Relaxed surfaces of CuI (P-3m1)

Miller indices refer to the conventional cell with roughly a = 4.2 Å, c = 7.3 Å. A slab's termination, or an adsorbate's site, needn't be the most stable one. Unless it was free, the lattice is the bulk crystal's, which may come from another functional.

A (0001) slab (4 Cu and 4 I atoms), relaxed in r2SCAN+rVV10:
8
Lattice="4.0978 0 0 -2.0489 3.5488 0 0 0 25.012" pbc="T T F"
I 0 2.366 6.98
Cu 2.049 1.183 8.233
Cu 0 2.366 9.556
I 2.049 1.183 10.803
I 0 2.366 14.209
Cu 2.049 1.183 15.456
Cu 0 2.366 16.779
I 2.049 1.183 18.032

A (01-13) slab (14 Cu and 14 I atoms), relaxed in r2SCAN+rVV10:
28
Lattice="4.0978 0 0 -2.0489 12.7215 0 0 0 28.4415" pbc="T T F"
I 0 3.176 6.753
Cu 2.049 2.43 8.137
I 2.049 6.001 8.987
I 2.049 0.068 9.205
Cu 0 4.176 9.177
Cu 0 1.636 9.381
I 0 8.99 10.95
Cu 2.049 4.684 11.177
Cu 2.049 7.323 11.319
I 0 3.05 11.545
I 2.049 11.917 12.944
Cu 0 7.633 13.137
Cu 0 10.259 13.323
I 2.049 5.963 13.508
I 2.049 2.105 14.933
Cu 2.049 10.531 15.119
Cu 0 0.435 15.304
I 0 8.872 15.497
I 0 5.018 16.896
Cu 2.049 0.744 17.123
Cu 2.049 3.383 17.265
I 2.049 11.799 17.491
Cu 0 6.432 19.061
I 2.049 8 19.237
Cu 0 3.892 19.264
I 2.049 2.067 19.455
Cu 2.049 5.638 20.304
I 0 4.892 21.688

A (10-13) slab (14 Cu and 14 I atoms), relaxed in r2SCAN+rVV10:
28
Lattice="4.0978 0 0 2.0489 12.7215 0 0 0 29.7366" pbc="T T F"
I 2.049 1.79 7.008
Cu 4.098 1.039 8.395
I 2.049 11.216 8.899
Cu 2.049 1.89 9.591
Cu 4.098 11.026 10.57
Cu 4.098 0.275 10.827
I 4.098 2.902 10.783
I 4.098 8.364 10.944
Cu 2.049 8.166 12.642
I 4.098 12.554 12.618
I 2.049 5.514 12.998
Cu 4.098 9.916 13.004
Cu 4.098 5.229 14.673
I 2.049 9.692 14.71
I 4.098 2.586 15.026
Cu 2.049 7.048 15.064
Cu 2.049 2.361 16.733
I 4.098 6.763 16.738
Cu 4.098 4.111 17.095
I 4.098 12.445 17.118
I 2.049 3.913 18.793
Cu 2.049 12.003 18.909
I 2.049 9.375 18.954
Cu 2.049 1.251 19.166
Cu 4.098 10.388 20.146
I 4.098 1.062 20.837
Cu 2.049 11.238 21.342
I 4.098 10.487 22.729

A (01-12) slab (14 Cu and 14 I atoms), relaxed in r2SCAN+rVV10:
28
Lattice="4.0978 0 0 0 9.9432 0 0 0 31.0536" pbc="T T F"
I 0 3.3 6.751
Cu 2.049 2.301 7.97
I 2.049 9.71 8.536
Cu 0 1.266 9.025
Cu 0 3.795 9.325
I 2.049 5.623 9.499
I 0 2.223 11.428
Cu 2.049 3.896 11.383
Cu 2.049 6.442 12.047
I 0 8.146 12.015
I 2.049 4.676 13.93
Cu 0 6.376 13.878
I 2.049 0.658 14.604
Cu 0 8.903 14.578
I 0 7.131 16.449
Cu 2.049 8.829 16.476
I 0 3.113 17.123
Cu 2.049 1.413 17.175
Cu 0 1.347 19.007
I 2.049 9.587 19.038
I 2.049 5.566 19.626
Cu 0 3.893 19.671
I 0 2.166 21.555
Cu 2.049 3.994 21.729
Cu 2.049 6.523 22.028
I 0 8.022 22.518
Cu 0 5.488 23.083
I 2.049 4.488 24.302

A (0001) slab (6 Cu and 6 I atoms), relaxed in r2SCAN+rVV10 with the first 4 atoms held:
12
Lattice="4.0978 0 0 -2.0489 3.5488 0 0 0 31.9756" pbc="T T F"
I 0 2.366 14.104
Cu 2.049 1.183 15.272
Cu 0 2.366 16.704
I 2.049 1.183 17.872
I 0 2.366 6.873
Cu 2.049 1.183 8.123
Cu 0 2.366 9.448
I 2.049 1.183 10.691
I 0 2.366 21.284
Cu 2.049 1.183 22.528
Cu 0 2.366 23.852
I 2.049 1.183 25.103
